Relaxed structures from a DFT study of Co on Al's site in AlN (P63mc)

They can include metastable forms and reference structures, such as a clean host or a free molecule. Learned potentials proposed many of the starting structures, and made any amorphous part.

A periodic cell (Al149CoN150, charge +1, net moment 5 μB), relaxed in HSE06:
300
Lattice="15.5237 0 0 -7.7618 13.4439 0 0 0 14.9044" pbc="T T T"
Al 0.009 1.798 -0.001
Al 6.2 1.798 -0.001
Al 9.284 1.807 0.009
Al 12.448 1.807 0.009
Al 10.866 4.485 0
Al -3.106 7.171 -0.001
Al 3.104 7.16 -0.001
Al 9.315 7.171 -0.001
Al 1.554 9.827 0.009
Al 4.654 9.827 0.009
Al -4.658 9.858 -0.001
Al -1.556 9.857 0
Al 7.764 9.857 0
Al -0.028 12.566 0.009
Al 6.236 12.566 0.009
N -0.001 1.792 1.896
N 3.104 1.793 1.896
N 6.21 1.792 1.896
N 9.312 1.793 1.896
N 12.42 1.793 1.896
N -1.553 4.481 1.895
N 1.552 4.482 1.896
N 4.657 4.482 1.896
N 7.761 4.481 1.895
N 10.866 4.48 1.897
N -3.105 7.17 1.896
N 0 7.17 1.895
N 3.104 7.171 1.896
N 6.208 7.17 1.895
N 9.313 7.17 1.896
N -4.658 9.859 1.896
N -1.552 9.86 1.897
N 1.553 9.858 1.896
N 4.656 9.858 1.896
N 7.76 9.86 1.897
N -6.21 12.548 1.895
N -3.105 12.548 1.895
N -0.001 12.549 1.896
N 3.104 12.548 1.891
N 6.209 12.549 1.896
Al 1.554 0.897 2.484
Al 4.655 0.897 2.484
Al 7.755 0.9 2.492
Al 10.866 0.931 2.493
Al 13.977 0.9 2.492
Al 0.001 3.587 2.484
Al 3.104 3.585 2.484
Al 6.207 3.587 2.484
Al 9.312 3.594 2.487
Al 12.42 3.594 2.487
Al -1.554 6.275 2.484
Al 1.551 6.272 2.484
Al 4.657 6.272 2.484
Al 7.762 6.274 2.484
Al 10.866 6.276 2.484
Al -3.107 8.962 2.484
Al -0.007 8.957 2.487
Al 3.104 8.956 2.492
Al 6.215 8.957 2.487
Al 9.315 8.962 2.484
Al -1.561 11.649 2.487
Al 1.522 11.635 2.493
Al 4.686 11.635 2.493
Al 7.77 11.649 2.487
Al -4.658 11.651 2.484
N 1.551 0.896 4.381
N 4.657 0.896 4.381
N 7.762 0.896 4.384
N 10.866 0.893 4.378
N 13.97 0.896 4.383
N -0.001 3.585 4.381
N 3.104 3.585 4.381
N 6.209 3.585 4.381
N 9.314 3.584 4.382
N 12.418 3.584 4.382
N -1.553 6.274 4.381
N 1.552 6.275 4.381
N 4.656 6.275 4.381
N 7.761 6.274 4.381
N 10.866 6.274 4.381
N -3.105 8.963 4.381
N 0.001 8.964 4.382
N 3.104 8.964 4.384
N 6.208 8.964 4.382
N 9.313 8.963 4.381
N -4.658 11.652 4.381
N -1.551 11.652 4.382
N 1.555 11.654 4.378
N 4.653 11.654 4.378
N 7.76 11.652 4.382
Al 0.002 1.794 4.97
Al 3.104 1.793 4.968
Al 6.206 1.794 4.97
Al 9.311 1.795 4.973
Al 12.421 1.795 4.973
Al -1.552 4.482 4.969
Al 1.552 4.481 4.968
Al 4.656 4.481 4.968
Al 7.76 4.482 4.969
Al 10.866 4.483 4.97
Al -3.105 7.17 4.968
Al -0.001 7.169 4.969
Al 3.104 7.167 4.97
Al 6.209 7.169 4.969
Al 9.314 7.17 4.968
Al -4.658 9.859 4.968
Al -1.554 9.858 4.97
Al 1.551 9.855 4.973
Al 4.657 9.855 4.973
Al 7.763 9.858 4.97
Al -6.209 12.549 4.969
Al -3.107 12.549 4.969
Al -0.004 12.55 4.973
Al 3.104 12.548 4.978
Al 6.212 12.55 4.973
N -0.001 1.793 6.867
N 3.104 1.793 6.865
N 6.209 1.793 6.867
N 9.315 1.792 6.868
N 12.417 1.792 6.868
N -1.553 4.481 6.866
N 1.552 4.482 6.865
N 4.657 4.482 6.865
N 7.761 4.481 6.866
N 10.866 4.481 6.866
N -3.105 7.17 6.865
N 0 7.171 6.866
N 3.104 7.171 6.867
N 6.209 7.171 6.866
N 9.314 7.17 6.865
N -4.658 9.859 6.865
N -1.553 9.859 6.866
N 1.552 9.86 6.868
N 4.656 9.86 6.868
N 7.761 9.859 6.866
N -6.21 12.548 6.866
N -3.105 12.548 6.866
N 0 12.548 6.868
N 3.104 12.548 6.871
N 6.208 12.548 6.868
Al 1.553 0.897 7.452
Al 4.656 0.897 7.452
Al 7.76 0.898 7.453
Al 10.866 0.899 7.455
Al 13.972 0.898 7.453
Al 0 3.586 7.452
Al 3.104 3.585 7.451
Al 6.208 3.586 7.452
Al 9.313 3.588 7.452
Al 12.419 3.588 7.452
Al -1.553 6.274 7.452
Al 1.551 6.273 7.452
Al 4.657 6.273 7.452
Al 7.762 6.274 7.452
Al 10.866 6.275 7.451
Al -3.106 8.962 7.451
Al -0.002 8.961 7.452
Al 3.104 8.961 7.453
Al 6.211 8.961 7.452
Al 9.314 8.962 7.451
Al -4.658 11.651 7.452
Al -1.555 11.651 7.452
Al 1.549 11.65 7.455
Al 4.659 11.65 7.455
Al 7.763 11.651 7.452
N 1.552 0.896 9.35
N 4.656 0.896 9.35
N -0.001 3.586 9.35
N 3.104 3.585 9.349
N 6.209 3.586 9.35
N -1.553 6.274 9.35
N 1.552 6.274 9.35
N 4.657 6.274 9.35
N 7.761 6.274 9.35
N 10.866 6.274 9.35
N -3.105 8.963 9.35
N 9.314 8.963 9.35
N -4.658 11.651 9.35
N 7.761 0.897 9.352
N 10.866 0.898 9.355
N 13.971 0.897 9.352
N 9.313 3.586 9.351
N 12.418 3.586 9.351
N -0.001 8.963 9.351
N 3.104 8.963 9.352
N 6.209 8.963 9.351
N -1.553 11.652 9.351
N 1.55 11.651 9.355
N 4.658 11.651 9.355
N 7.762 11.652 9.351
Al 0.002 1.795 9.934
Al 3.104 1.794 9.934
Al 6.206 1.795 9.934
Al 9.31 1.796 9.931
Al 12.422 1.796 9.931
Al -1.552 4.483 9.934
Al 1.552 4.481 9.934
Al 4.656 4.481 9.934
Al 7.76 4.483 9.934
Al 10.866 4.484 9.934
Al -3.106 7.171 9.934
Al -0.001 7.169 9.934
Al 3.104 7.167 9.934
Al 6.209 7.169 9.934
Al 9.314 7.171 9.934
Al -4.658 9.859 9.934
Al -1.555 9.858 9.934
Al 1.55 9.855 9.931
Al 4.658 9.855 9.931
Al 7.763 9.858 9.934
Al -6.208 12.548 9.934
Al -3.107 12.548 9.934
Al -0.005 12.549 9.931
Al 3.104 12.548 9.919
Al 6.214 12.549 9.931
N 0 1.793 11.833
N 3.104 1.793 11.833
N 6.208 1.793 11.833
N 9.313 1.792 11.837
N 12.419 1.792 11.837
N -1.553 4.481 11.834
N 1.552 4.482 11.833
N 4.656 4.482 11.833
N 7.761 4.481 11.834
N 10.866 4.481 11.834
N -3.105 7.17 11.833
N 0 7.171 11.834
N 3.104 7.17 11.833
N 6.208 7.171 11.834
N 9.314 7.17 11.833
N -4.658 9.859 11.833
N -1.552 9.859 11.834
N 1.553 9.86 11.837
N 4.655 9.86 11.837
N 7.761 9.859 11.834
N -6.211 12.548 11.834
N -3.105 12.548 11.834
N 0 12.549 11.837
N 3.104 12.548 11.826
N 6.208 12.549 11.837
Al 1.554 0.897 12.417
Al 4.655 0.897 12.417
Al 7.756 0.9 12.414
Al 10.866 0.896 12.379
Al 13.976 0.9 12.414
Al 0.001 3.587 12.417
Al 3.104 3.585 12.418
Al 6.208 3.587 12.417
Al 9.313 3.59 12.416
Al 12.419 3.59 12.416
Al -1.554 6.275 12.417
Al 1.551 6.272 12.417
Al 4.657 6.272 12.417
Al 7.762 6.275 12.417
Al 10.866 6.276 12.417
Al -3.107 8.962 12.417
Al -0.004 8.961 12.416
Al 3.104 8.957 12.414
Al 6.212 8.961 12.416
Al 9.315 8.962 12.417
Al -1.557 11.65 12.416
Al 7.765 11.65 12.416
Al -4.658 11.651 12.416
Al 1.552 11.652 12.379
Al 4.656 11.652 12.379
N 1.552 0.896 14.316
N 4.656 0.896 14.316
N 7.759 0.898 14.316
N 10.866 0.9 14.315
N 13.973 0.898 14.316
N -0.001 3.586 14.316
N 3.104 3.585 14.316
N 6.21 3.586 14.316
N 9.316 3.583 14.316
N 12.416 3.583 14.316
N -1.554 6.275 14.316
N 1.551 6.274 14.316
N 4.657 6.274 14.316
N 7.762 6.275 14.316
N 10.866 6.273 14.317
N -3.105 8.963 14.317
N 0.001 8.966 14.316
N 3.104 8.96 14.316
N 6.207 8.966 14.316
N 9.313 8.963 14.317
N -4.658 11.65 14.316
N -1.55 11.651 14.316
N 1.549 11.65 14.315
N 4.659 11.65 14.315
N 7.758 11.651 14.317
Al 3.104 1.794 14.903
Al -1.55 4.485 14.903
Al 1.553 4.481 14.903
Al 4.656 4.481 14.903
Al 7.758 4.485 14.903
Al -0.002 7.166 14.903
Al 6.21 7.166 14.903
Al -6.206 12.549 14.903
Al -3.11 12.549 14.903
Co 3.104 12.548 14.901

A periodic cell (Al149CoN150, net moment 4 μB), relaxed in HSE06:
300
Lattice="15.5237 0 0 -7.7618 13.4439 0 0 0 14.9044" pbc="T T T"
Al 0.001 1.792 0
Al 3.104 1.792 -0.001
Al 6.207 1.792 0
Al 9.301 1.805 0.007
Al 12.431 1.805 0.007
Al -1.55 4.485 0.001
Al 1.552 4.48 0
Al 4.656 4.48 0
Al 7.759 4.485 0.001
Al 10.866 4.483 0
Al -3.105 7.171 -0.001
Al -0.001 7.167 0
Al 3.104 7.165 0
Al 6.209 7.167 0
Al 9.313 7.171 -0.001
Al 1.55 9.845 0.004
Al 4.658 9.845 0.004
Al -4.658 9.859 -0.001
Al -6.209 12.548 -0.001
Al -3.107 12.548 -0.001
Al -0.004 12.547 0
Al 6.213 12.547 0
N 0 1.793 1.898
N 3.104 1.793 1.898
N 6.209 1.793 1.898
N 9.311 1.799 1.902
N 12.421 1.799 1.902
N -1.551 4.484 1.899
N 1.552 4.481 1.898
N 4.656 4.481 1.898
N 7.76 4.484 1.899
N 10.866 4.483 1.899
N -3.105 7.171 1.898
N 0 7.17 1.898
N 3.104 7.17 1.898
N 6.208 7.17 1.898
N 9.313 7.171 1.898
N -4.658 9.859 1.897
N -1.552 9.859 1.897
N 1.552 9.859 1.9
N 4.656 9.859 1.9
N 7.761 9.859 1.897
N -6.21 12.548 1.898
N -3.106 12.548 1.898
N -0.002 12.549 1.896
N 6.21 12.549 1.896
N 3.104 12.559 1.944
Al 1.552 0.896 2.484
Al 4.656 0.896 2.484
Al 7.761 0.897 2.486
Al 10.866 0.911 2.492
Al 13.971 0.897 2.486
Al 0 3.585 2.484
Al 3.104 3.585 2.484
Al 6.208 3.585 2.484
Al 9.312 3.59 2.486
Al 12.42 3.59 2.486
Al -1.552 6.275 2.485
Al 1.552 6.274 2.484
Al 4.656 6.274 2.484
Al 7.761 6.275 2.485
Al 10.866 6.276 2.484
Al -3.105 8.963 2.483
Al -0.001 8.962 2.485
Al 3.104 8.963 2.486
Al 6.209 8.962 2.485
Al 9.313 8.963 2.483
Al -4.658 11.652 2.484
Al -1.554 11.652 2.483
Al 1.547 11.653 2.485
Al 4.662 11.653 2.485
Al 7.762 11.652 2.483
N 1.552 0.897 4.382
N 4.656 0.897 4.382
N 7.761 0.897 4.383
N 10.866 0.903 4.389
N 13.971 0.897 4.383
N -0.001 3.586 4.382
N 3.104 3.585 4.382
N 6.209 3.586 4.382
N 9.313 3.588 4.384
N 12.419 3.588 4.384
N -1.553 6.275 4.382
N 1.552 6.274 4.382
N 4.657 6.274 4.382
N 7.761 6.275 4.382
N 10.866 6.275 4.382
N -3.105 8.963 4.381
N -0.001 8.963 4.382
N 3.104 8.963 4.383
N 6.209 8.963 4.382
N 9.314 8.963 4.381
N -4.658 11.652 4.382
N -1.553 11.652 4.381
N 1.549 11.651 4.385
N 4.659 11.651 4.385
N 7.762 11.652 4.381
Al 0 1.793 4.968
Al 3.104 1.793 4.968
Al 6.208 1.793 4.968
Al 9.312 1.796 4.971
Al 12.42 1.796 4.971
Al -1.552 4.483 4.969
Al 1.552 4.481 4.968
Al 4.656 4.481 4.968
Al 7.76 4.483 4.969
Al 10.866 4.483 4.969
Al -3.105 7.171 4.968
Al 0 7.17 4.968
Al 3.104 7.17 4.968
Al 6.209 7.17 4.968
Al 9.314 7.171 4.968
Al -4.658 9.859 4.967
Al -1.553 9.859 4.967
Al 1.551 9.859 4.968
Al 4.657 9.859 4.968
Al 7.761 9.859 4.967
Al -6.21 12.548 4.967
Al -3.106 12.548 4.967
Al -0.002 12.548 4.969
Al 3.104 12.55 4.963
Al 6.21 12.548 4.969
N 0 1.793 6.866
N 3.104 1.793 6.866
N 6.208 1.793 6.866
N 9.313 1.794 6.868
N 12.419 1.794 6.868
N -1.553 4.482 6.867
N 1.552 4.481 6.866
N 4.656 4.481 6.866
N 7.761 4.482 6.867
N 10.866 4.482 6.867
N -3.105 7.171 6.866
N 0 7.17 6.866
N 3.104 7.169 6.865
N 6.209 7.17 6.866
N 9.314 7.171 6.866
N -4.658 9.859 6.866
N -1.553 9.859 6.865
N 1.551 9.859 6.866
N 4.657 9.859 6.866
N 7.762 9.859 6.865
N -6.21 12.548 6.865
N -3.106 12.548 6.865
N -0.001 12.548 6.867
N 3.104 12.549 6.864
N 6.21 12.548 6.867
Al 3.104 8.962 7.45
Al 1.552 11.652 7.45
Al 4.656 11.652 7.45
Al 1.552 0.896 7.452
Al 4.656 0.896 7.452
Al 7.76 0.897 7.452
Al 10.866 0.897 7.45
Al 13.971 0.897 7.452
Al 0 3.585 7.452
Al 3.104 3.585 7.452
Al 6.209 3.585 7.452
Al 9.313 3.587 7.453
Al 12.419 3.587 7.453
Al -1.553 6.274 7.452
Al 1.552 6.274 7.452
Al 4.657 6.274 7.452
Al 7.761 6.274 7.452
Al 10.866 6.275 7.453
Al -3.105 8.963 7.452
Al -0.001 8.962 7.451
Al 6.21 8.962 7.451
Al 9.314 8.963 7.452
Al -4.658 11.652 7.451
Al -1.554 11.651 7.451
Al 7.762 11.651 7.451
N 1.552 0.896 9.35
N 4.656 0.896 9.35
N 7.761 0.897 9.349
N 10.866 0.897 9.349
N 13.971 0.897 9.349
N -0.001 3.585 9.35
N 3.104 3.585 9.35
N 6.209 3.585 9.35
N -1.553 6.274 9.35
N 1.552 6.273 9.349
N 4.657 6.273 9.349
N 7.761 6.274 9.35
N -3.105 8.963 9.35
N -0.002 8.962 9.348
N 3.104 8.961 9.346
N 6.21 8.962 9.348
N 9.314 8.963 9.35
N -4.658 11.651 9.349
N -1.554 11.651 9.349
N 1.552 11.651 9.349
N 4.656 11.651 9.349
N 7.762 11.651 9.348
N 9.314 3.586 9.35
N 12.418 3.586 9.35
N 10.866 6.274 9.351
Al 0 1.793 9.936
Al 3.104 1.792 9.936
Al 6.209 1.793 9.936
Al 9.313 1.793 9.934
Al 12.419 1.793 9.934
Al -1.553 4.482 9.936
Al 1.552 4.481 9.936
Al 4.656 4.481 9.936
Al 7.761 4.482 9.936
Al 10.866 4.482 9.937
Al -3.105 7.17 9.936
Al -0.001 7.17 9.935
Al 3.104 7.169 9.935
Al 6.209 7.17 9.935
Al 9.314 7.17 9.936
Al -4.658 9.859 9.936
Al -1.553 9.859 9.935
Al 1.552 9.856 9.931
Al 4.656 9.856 9.931
Al 7.761 9.859 9.935
Al -6.21 12.547 9.935
Al -3.106 12.547 9.935
Al -0.002 12.548 9.932
Al 3.104 12.549 9.932
Al 6.21 12.548 9.932
N 0 1.793 11.834
N 3.104 1.792 11.834
N 6.209 1.793 11.834
N 9.313 1.793 11.833
N 12.419 1.793 11.833
N -1.552 4.481 11.834
N 1.552 4.48 11.834
N 4.656 4.48 11.834
N 7.761 4.481 11.834
N 10.866 4.481 11.835
N -3.105 7.17 11.834
N 0 7.169 11.833
N 3.104 7.168 11.833
N 6.209 7.169 11.833
N 9.314 7.17 11.834
N -4.658 9.859 11.834
N -1.552 9.859 11.834
N 1.552 9.854 11.827
N 4.656 9.854 11.826
N 7.76 9.859 11.834
N -6.21 12.547 11.833
N -3.106 12.547 11.833
N -0.003 12.549 11.828
N 3.104 12.549 11.833
N 6.211 12.549 11.828
Al 1.552 0.896 12.419
Al 4.656 0.896 12.419
Al 7.761 0.896 12.418
Al 10.866 0.899 12.415
Al 13.971 0.896 12.418
Al -0.001 3.585 12.42
Al 3.104 3.584 12.42
Al 6.209 3.585 12.42
Al 9.313 3.586 12.421
Al 12.419 3.586 12.421
Al -1.553 6.274 12.42
Al 1.552 6.273 12.419
Al 4.657 6.273 12.419
Al 7.761 6.274 12.42
Al 10.866 6.274 12.42
Al -3.105 8.963 12.42
Al 0 8.961 12.419
Al 3.104 8.961 12.418
Al 6.208 8.961 12.419
Al 9.313 8.963 12.42
Al 1.549 11.647 12.406
Al 4.66 11.647 12.406
Al -4.658 11.651 12.419
Al -1.553 11.651 12.419
Al 7.761 11.651 12.419
N 1.552 0.896 14.318
N 4.656 0.896 14.318
N 7.761 0.896 14.318
N 13.971 0.896 14.318
N 10.866 0.951 14.318
N 0 3.584 14.318
N 3.104 3.584 14.318
N 6.209 3.584 14.318
N 9.31 3.593 14.319
N 12.422 3.593 14.319
N -1.553 6.274 14.318
N 1.551 6.271 14.318
N 4.657 6.271 14.318
N 7.761 6.274 14.318
N 10.866 6.275 14.318
N -3.105 8.963 14.318
N -0.003 8.955 14.318
N 3.104 8.956 14.317
N 6.212 8.955 14.318
N 9.314 8.963 14.318
N 1.517 11.617 14.295
N 4.691 11.617 14.295
N -4.658 11.651 14.317
N -1.556 11.651 14.317
N 7.765 11.651 14.317
Al -1.552 9.858 14.903
Al 7.76 9.858 14.903
Co 3.104 12.558 14.888

A periodic cell (Al149CoN150, charge -1, net moment 3 μB), relaxed in HSE06:
300
Lattice="15.5237 0 0 -7.7618 13.4439 0 0 0 14.9044" pbc="T T T"
Al -0.004 1.791 0
Al 3.104 1.794 0.001
Al 6.212 1.791 0
Al -1.55 4.484 0.002
Al 1.553 4.481 0.001
Al 4.656 4.481 0.001
Al 7.758 4.484 0.002
Al -3.105 7.17 0
Al -0.002 7.166 0.002
Al 3.104 7.174 0
Al 6.21 7.166 0.002
Al 9.313 7.17 0
Al -4.658 9.86 0
Al -6.206 12.549 0.002
Al -3.109 12.549 0.002
Co 3.104 12.548 0.014
N 0.001 1.793 1.9
N 3.104 1.794 1.9
N 6.208 1.793 1.9
N 9.31 1.798 1.902
N 12.421 1.798 1.902
N -1.55 4.484 1.901
N 1.553 4.481 1.9
N 4.656 4.481 1.9
N 7.759 4.484 1.901
N 10.866 4.483 1.899
N -3.105 7.17 1.899
N -0.001 7.167 1.901
N 3.104 7.169 1.9
N 6.209 7.167 1.901
N 9.313 7.17 1.899
N -4.658 9.859 1.899
N -1.554 9.858 1.899
N 1.549 9.854 1.902
N 4.66 9.854 1.902
N 7.763 9.858 1.899
N -6.207 12.549 1.901
N -3.109 12.549 1.901
N -0.007 12.548 1.902
N 6.215 12.548 1.902
N 3.104 12.548 2.044
Al 1.551 0.897 2.484
Al 4.657 0.897 2.484
Al 7.766 0.894 2.481
Al 10.866 0.892 2.489
Al 13.966 0.894 2.481
Al -0.001 3.584 2.484
Al 3.104 3.585 2.485
Al 6.209 3.584 2.484
Al 9.313 3.584 2.482
Al 12.419 3.584 2.482
Al -1.553 6.274 2.485
Al 1.552 6.275 2.484
Al 4.656 6.275 2.484
Al 7.761 6.274 2.485
Al 10.866 6.273 2.482
Al -3.105 8.963 2.482
Al 0.001 8.963 2.482
Al 3.104 8.969 2.481
Al 6.207 8.963 2.482
Al 9.313 8.963 2.482
Al -4.658 11.652 2.485
Al -1.552 11.653 2.482
Al 1.556 11.654 2.489
Al 4.653 11.654 2.489
Al 7.76 11.653 2.482
N 1.553 0.897 4.383
N 4.655 0.897 4.383
N 7.76 0.897 4.384
N 10.866 0.916 4.399
N 13.972 0.897 4.384
N 0 3.586 4.383
N 3.104 3.585 4.383
N 6.208 3.586 4.383
N 9.312 3.59 4.383
N 12.42 3.59 4.383
N -1.554 6.274 4.384
N 1.552 6.273 4.383
N 4.657 6.273 4.383
N 7.762 6.275 4.384
N 10.866 6.275 4.382
N -3.107 8.962 4.382
N -0.004 8.959 4.383
N 3.104 8.961 4.384
N 6.212 8.959 4.383
N 9.315 8.962 4.382
N 1.535 11.642 4.399
N 4.673 11.642 4.399
N -4.658 11.651 4.384
N -1.558 11.651 4.383
N 7.767 11.651 4.383
Al 3.104 12.548 4.933
Al -0.001 1.792 4.966
Al 3.104 1.793 4.968
Al 6.21 1.792 4.966
Al 9.313 1.796 4.968
Al 12.419 1.796 4.968
Al -1.553 4.482 4.967
Al 1.552 4.482 4.968
Al 4.657 4.482 4.968
Al 7.761 4.482 4.967
Al 10.866 4.482 4.966
Al -3.106 7.171 4.968
Al -0.001 7.17 4.967
Al 3.104 7.171 4.966
Al 6.209 7.17 4.967
Al 9.314 7.171 4.968
Al -4.658 9.859 4.968
Al -1.553 9.859 4.966
Al 1.549 9.857 4.968
Al 4.659 9.857 4.968
Al 7.761 9.859 4.966
Al -6.21 12.548 4.967
Al -3.106 12.548 4.967
Al -0.004 12.547 4.968
Al 6.212 12.547 4.968
N 3.104 12.548 6.849
N 0.002 1.794 6.864
N 3.104 1.793 6.866
N 6.206 1.794 6.864
N 9.31 1.796 6.867
N 12.422 1.796 6.867
N -1.552 4.483 6.866
N 1.552 4.481 6.866
N 4.656 4.481 6.866
N 7.76 4.483 6.866
N 10.866 4.483 6.864
N -3.106 7.171 6.866
N -0.001 7.169 6.866
N 3.104 7.167 6.864
N 6.209 7.169 6.866
N 9.314 7.171 6.866
N -4.658 9.859 6.866
N -1.554 9.858 6.864
N 1.551 9.854 6.867
N 4.658 9.854 6.867
N 7.763 9.858 6.864
N -6.209 12.548 6.866
N -3.107 12.548 6.866
N -0.005 12.549 6.867
N 6.214 12.549 6.867
Al 7.76 0.897 7.449
Al 10.866 0.893 7.44
Al 13.972 0.897 7.449
Al 3.104 8.961 7.449
Al 1.555 11.653 7.44
Al 4.653 11.653 7.44
Al 1.551 0.897 7.452
Al 4.657 0.897 7.452
Al -0.001 3.585 7.452
Al 3.104 3.585 7.453
Al 6.209 3.585 7.452
Al 9.314 3.586 7.451
Al 12.418 3.586 7.451
Al -1.553 6.274 7.453
Al 1.552 6.274 7.452
Al 4.656 6.274 7.452
Al 7.761 6.274 7.452
Al 10.866 6.274 7.453
Al -3.105 8.963 7.453
Al -0.001 8.963 7.451
Al 6.209 8.963 7.451
Al 9.313 8.963 7.453
Al -4.658 11.652 7.452
Al -1.553 11.651 7.451
Al 7.762 11.651 7.451
N 1.552 0.897 9.349
N 4.656 0.897 9.349
N 7.758 0.898 9.343
N 10.866 0.896 9.339
N 13.973 0.898 9.343
N 0 3.586 9.349
N 6.208 3.586 9.349
N 9.314 3.588 9.346
N 12.418 3.588 9.347
N -1.553 6.274 9.35
N 1.552 6.274 9.349
N 4.656 6.274 9.349
N 7.761 6.274 9.35
N -0.003 8.962 9.347
N 3.104 8.96 9.343
N 6.211 8.962 9.347
N -4.658 11.651 9.35
N -1.555 11.65 9.346
N 1.552 11.652 9.339
N 4.656 11.652 9.339
N 7.764 11.65 9.346
N 3.104 3.585 9.351
N 10.866 6.274 9.351
N -3.106 8.963 9.351
N 9.314 8.963 9.351
Al -0.002 1.792 9.937
Al 3.104 1.792 9.938
Al 6.211 1.792 9.937
Al 9.314 1.791 9.931
Al 12.418 1.791 9.931
Al -1.554 4.481 9.937
Al 1.551 4.482 9.938
Al 4.657 4.482 9.938
Al 7.762 4.481 9.937
Al 10.866 4.48 9.938
Al -3.105 7.17 9.938
Al 0 7.172 9.937
Al 3.104 7.172 9.937
Al 6.209 7.172 9.937
Al 9.313 7.17 9.938
Al -4.658 9.859 9.938
Al -1.552 9.86 9.938
Al 1.553 9.86 9.931
Al 4.655 9.86 9.931
Al 7.76 9.86 9.938
Al -6.211 12.547 9.937
Al -3.104 12.547 9.937
Al 0.001 12.548 9.931
Al 3.104 12.548 9.939
Al 6.207 12.548 9.931
N 0.001 1.794 11.834
N 3.104 1.793 11.835
N 6.207 1.794 11.834
N 9.307 1.796 11.819
N 12.425 1.796 11.819
N -1.552 4.483 11.833
N 1.552 4.481 11.835
N 4.656 4.481 11.835
N 7.76 4.483 11.833
N 10.866 4.481 11.835
N -3.105 7.17 11.835
N -0.001 7.169 11.833
N 3.104 7.168 11.834
N 6.209 7.169 11.833
N 9.314 7.17 11.835
N -4.658 9.859 11.835
N -1.553 9.859 11.835
N 1.552 9.852 11.819
N 4.656 9.852 11.819
N 7.761 9.859 11.835
N -6.209 12.548 11.833
N -3.107 12.548 11.833
N 3.104 12.548 11.831
N -0.007 12.552 11.819
N 6.215 12.552 11.819
Al 1.551 0.896 12.422
Al 4.658 0.896 12.422
Al 7.766 0.894 12.42
Al 10.866 0.902 12.432
Al 13.966 0.894 12.42
Al -0.002 3.584 12.422
Al 3.104 3.585 12.421
Al 6.21 3.585 12.422
Al 9.313 3.58 12.424
Al 12.419 3.58 12.424
Al -1.552 6.273 12.422
Al 1.552 6.275 12.422
Al 4.656 6.275 12.422
Al 7.76 6.273 12.422
Al 10.866 6.272 12.423
Al -3.104 8.964 12.423
Al 0.004 8.965 12.424
Al 3.104 8.968 12.42
Al 6.204 8.965 12.424
Al 9.312 8.964 12.423
Al 1.547 11.649 12.432
Al 4.661 11.649 12.432
Al -4.658 11.653 12.422
Al -1.549 11.655 12.424
Al 7.757 11.655 12.424
N 1.554 0.899 14.32
N 4.654 0.899 14.32
N 7.757 0.899 14.318
N 13.975 0.899 14.318
N 10.866 1.015 14.282
N 0.003 3.586 14.32
N 3.104 3.585 14.319
N 6.206 3.586 14.32
N 9.301 3.603 14.319
N 12.43 3.603 14.319
N -1.552 6.274 14.319
N 1.552 6.271 14.32
N 4.656 6.271 14.32
N 7.761 6.274 14.319
N 10.866 6.276 14.32
N -0.01 8.943 14.319
N 6.218 8.943 14.32
N -3.107 8.962 14.32
N 3.104 8.958 14.318
N 9.315 8.962 14.32
N 1.449 11.593 14.282
N 4.759 11.592 14.282
N -4.658 11.652 14.319
N -1.575 11.653 14.319
N 7.783 11.653 14.319
Al 9.321 1.798 14.901
Al 12.411 1.798 14.901
Al 10.866 4.478 14.901
Al -1.55 9.861 14.901
Al 1.544 9.863 14.901
Al 4.664 9.863 14.901
Al 7.758 9.861 14.901
Al -0.001 12.539 14.901
Al 6.21 12.539 14.901
